Crystal record: Ga2AlPS3 (Cm)

Ga2AlPS3 was derived from Ga2AlAsSe3 (Cm; itself a constructed crystal) by replacing As by P, then replacing Se by S.

How was it computed?
Structure relaxed by r2SCAN in the program VASP. Also run on that structure: G0W0@r2SCAN (VASP). Relaxed separately: PBEsol (Quantum ESPRESSO).

Computing times, on virtual CPUs of a shared Intel Xeon server
Method | k-points | One run
r2SCAN (VASP) | 10×10×5 | not given
PBEsol (Quantum ESPRESSO) | 10×10×5 | 5.1 min on 8 CPUs
TM (VASP) | 10×10×5 | not given
HSE06 (VASP) | 5×5×3 | not given
G0W0@r2SCAN (VASP) | 5×5×3 | not given
evGW@r2SCAN (VASP) | 4×4×2 | not given
One run is the wall time to compute the 7-atom cell from scratch, at fixed geometry with those k-points, plus any analysis of its bands, orbitals and charges, which differs between methods.

The G0W0@r2SCAN gap is rough, as its basis and k-mesh aren't fully converged. The formation energy's elemental references include orthorhombic P and the S8 molecule.

What does the calculation predict?
Band gap (eV): r2SCAN gives 1.57, G0W0@r2SCAN gives 2.67, PBEsol gives 1.15
Formation energy (eV/atom): r2SCAN gives −0.852, PBEsol gives −0.706
Volume per atom (Å³): r2SCAN gives 21.48, PBEsol gives 21.10
Harmonic-mean electron mass (m_e): r2SCAN gives 0.313

In r2SCAN the gap is direct; the valence edge is mainly S p. evGW@r2SCAN tends to overestimate gaps. The self-consistent evGW@r2SCAN in the program VASP gives a band gap of 3.02 eV.

What is known of its stability?
At 0 K, PBEsol in the program VASP finds no imaginary vibration at the zone centre.

Where are the atoms?
data_Ga2AlPS3
_symmetry_space_group_name_H-M 'Cm'
_symmetry_Int_Tables_number 8
_cell_length_a 12.542
_cell_length_b 3.72
_cell_length_c 6.529
_cell_angle_alpha 90
_cell_angle_beta 99.19
_cell_angle_gamma 90
loop_
_atom_site_label
_atom_site_fract_x
_atom_site_fract_y
_atom_site_fract_z
Al1 0.7709 0 0.2318
Ga1 0.9992 0 0.9999
Ga2 0.5068 0 0.4914
P1 0.5789 0 0.1829
S1 0.8209 0 0.9276
S2 0.3205 0 0.4392
S3 0.07 0 0.6859